Relaxed surfaces of KAs4O6F (C2/m)

Miller indices refer to the conventional cell with roughly a = 9.1 Å, b = 5.2 Å, c = 8.3 Å, beta = 102.5°. A slab's termination, or an adsorbate's site, needn't be the most stable one. Unless it was free, the lattice is the bulk crystal's, which may come from another functional.

A (001) slab (16 As, 4 F, 4 K and 24 O atoms), relaxed in r2SCAN+rVV10 with the first 22 atoms held:
48
Lattice="5.1912 0 0 0 9.1179 0 0 0 31.8341" pbc="T T F"
O 1.299 2.247 13.461
O 3.892 2.247 13.461
O 0 4.543 13.468
O 1.296 6.806 13.461
O 3.895 6.806 13.461
O 2.596 9.102 13.468
As 2.596 1.524 14.445
As 0 3.038 14.408
As 0 6.083 14.445
As 2.596 7.597 14.408
F 2.596 3.655 15.917
F 0 8.214 15.917
As 0 1.227 17.389
As 0 4.272 17.426
As 2.596 5.786 17.389
As 2.596 8.831 17.426
O 1.296 0.504 18.373
O 3.895 0.504 18.373
O 0 2.766 18.366
O 1.299 5.063 18.373
O 3.892 5.063 18.373
O 2.596 7.325 18.366
F 0 0.752 8.908
As 0 6.04 9.238
As 0 2.849 9.284
As 2.596 7.698 9.287
As 2.596 1.545 9.405
O 0 4.575 10.169
O 1.305 6.848 10.183
O 3.886 6.848 10.183
O 2.596 0.014 10.355
O 1.345 2.398 10.368
O 3.846 2.398 10.368
K 0 0.031 11.801
K 2.596 4.547 11.91
K 0 7.322 19.924
K 2.596 2.72 20.033
O 1.25 0.352 21.466
O 3.941 0.352 21.466
O 0 2.736 21.479
O 1.29 5.02 21.651
O 3.901 5.02 21.651
O 2.596 7.293 21.665
As 0 1.206 22.429
As 0 4.17 22.547
As 2.596 5.828 22.596
As 2.596 9.019 22.55
F 2.596 1.998 22.926

A (001) slab (24 As, 6 F, 6 K and 36 O atoms), relaxed in r2SCAN+rVV10 with the first 26 atoms held:
72
Lattice="5.1912 0 0 0 9.1179 0 0 0 39.9711" pbc="T T F"
F 2.596 3.655 15.917
F 0 8.214 15.917
As 0 1.227 17.389
As 0 4.272 17.426
As 2.596 5.786 17.389
As 2.596 8.831 17.426
O 1.296 0.504 18.373
O 3.895 0.504 18.373
O 0 2.766 18.366
O 1.299 5.063 18.373
O 3.892 5.063 18.373
O 2.596 7.325 18.366
K 2.596 2.751 19.986
K 0 7.309 19.986
O 1.299 0.439 21.598
O 3.892 0.439 21.598
O 0 2.735 21.605
O 1.296 4.997 21.598
O 3.895 4.997 21.598
O 2.596 7.294 21.605
As 0 1.229 22.546
As 2.596 5.788 22.546
As 0 4.274 22.583
As 2.596 8.833 22.583
F 2.596 1.846 24.054
F 0 6.405 24.054
F 0 0.749 8.868
As 0 2.846 9.246
As 0 6.035 9.196
As 2.596 7.695 9.245
As 2.596 1.542 9.366
O 0 4.571 10.13
O 1.305 6.844 10.14
O 3.886 6.844 10.14
O 2.596 0.01 10.314
O 1.345 2.395 10.33
O 3.846 2.395 10.33
K 0 0.036 11.758
K 2.596 4.546 11.867
O 1.301 2.257 13.428
O 3.89 2.257 13.428
O 0 4.55 13.412
O 1.296 6.819 13.398
O 3.896 6.819 13.398
O 2.596 9.115 13.417
As 2.596 1.528 14.424
As 0 3.052 14.383
As 0 6.095 14.398
As 2.596 7.607 14.365
As 0 8.532 25.547
As 0 2.453 25.606
As 2.596 3.965 25.573
As 2.596 7.008 25.588
O 1.295 7.803 26.543
O 3.896 7.803 26.543
O 0 0.945 26.554
O 1.3 3.241 26.573
O 3.891 3.241 26.573
O 2.596 5.51 26.559
K 0 5.514 28.105
K 2.596 0.906 28.213
O 1.25 7.665 29.641
O 3.941 7.665 29.641
O 0 0.932 29.657
O 1.29 3.216 29.831
O 3.901 3.216 29.831
O 2.596 5.489 29.841
As 0 8.518 30.605
As 0 2.365 30.727
As 2.596 7.214 30.725
As 2.596 4.025 30.775
F 2.596 0.194 31.103
